Relaxed structures: Fm-3m MgS(100) on Fm-3m MnS(100)

2 cells of MgS(100) on 1 of MnS(100), with [011] along [011]; the film is strained by −0.5% and −0.9% in the plane and +0.6% along its normal. The learned potential PET-MAD placed the film on the substrate, for up to three pairs of terminations. DFT then relaxed up to 6 Å on each side of the interface, with the rest of the substrate held and the rest of the film rigid, and the same atoms of each slab alone.

The interface (14 Mg, 14 Mn and 28 S atoms), relaxed in r2SCAN+rVV10:
56
Lattice="3.646 0 0 0 7.261 0 0 0 48" pbc="T T F"
S 1.822 1.75 7.051
S 1.822 5.382 7.051
Mn 3.644 3.568 7.238
Mn 3.644 7.199 7.236
Mn 1.822 1.754 9.67
Mn 1.822 5.384 9.67
S 3.646 3.567 9.754
S 0 7.198 9.752
S 1.823 1.753 12.326
Mn 0 3.568 12.326
S 1.823 5.383 12.326
Mn 0 7.199 12.326
Mn 1.823 1.768 14.899
S 0 3.584 14.899
Mn 1.823 5.399 14.899
S 0 7.214 14.899
S 1.823 1.784 17.472
Mn 0 3.599 17.472
S 1.823 5.415 17.472
Mn 0 7.23 17.472
Mn 1.822 1.784 20.068
S 0.001 3.598 20.07
Mn 1.823 5.416 20.068
S 0.001 7.228 20.072
S 1.825 1.787 22.666
Mn 0.001 3.603 22.666
S 1.825 5.416 22.666
Mn 0.002 7.233 22.668
Mg 1.824 1.789 25.265
S 0.004 3.603 25.266
Mg 1.826 5.421 25.263
S 0.002 7.234 25.265
S 1.828 1.788 27.864
Mg 0.004 3.607 27.865
S 1.828 5.42 27.862
Mg 0.004 7.236 27.863
Mg 1.829 1.791 30.461
S 0.006 3.607 30.461
Mg 1.829 5.422 30.461
S 0.006 7.237 30.461
S 1.829 1.791 33.067
Mg 0.006 3.607 33.067
S 1.829 5.422 33.067
Mg 0.006 7.237 33.067
Mg 1.829 1.791 35.674
S 0.006 3.607 35.674
Mg 1.829 5.422 35.674
S 0.006 7.237 35.674
S 1.828 1.788 38.247
S 1.828 5.419 38.247
Mg 0.005 3.605 38.329
Mg 0.005 7.236 38.329
Mg 1.826 1.79 40.763
Mg 1.826 5.42 40.763
S 0.004 3.603 40.949
S 0.004 7.233 40.949

The strained slab of Fm-3m MgS(100) alone (14 Mg and 14 S atoms), relaxed in r2SCAN+rVV10:
28
Lattice="3.646 0 0 0 7.261 0 0 0 28.8" pbc="T T F"
S 0.007 3.615 6.505
S 0.007 7.245 6.505
Mg 1.83 1.799 6.695
Mg 1.83 5.43 6.695
Mg 0.007 3.612 9.141
Mg 0.007 7.242 9.141
S 1.83 1.796 9.207
S 1.83 5.427 9.207
Mg 1.829 1.791 11.793
S 0.006 3.607 11.793
Mg 1.829 5.422 11.793
S 0.006 7.237 11.793
S 1.829 1.791 14.4
Mg 0.006 3.607 14.4
S 1.829 5.422 14.4
Mg 0.006 7.237 14.4
Mg 1.829 1.791 17.006
S 0.006 3.607 17.006
Mg 1.829 5.422 17.006
S 0.006 7.237 17.006
S 1.828 1.788 19.58
S 1.828 5.419 19.58
Mg 0.005 3.605 19.662
Mg 0.005 7.236 19.662
Mg 1.826 1.79 22.095
Mg 1.826 5.42 22.095
S 0.004 3.603 22.282
S 0.004 7.233 22.282
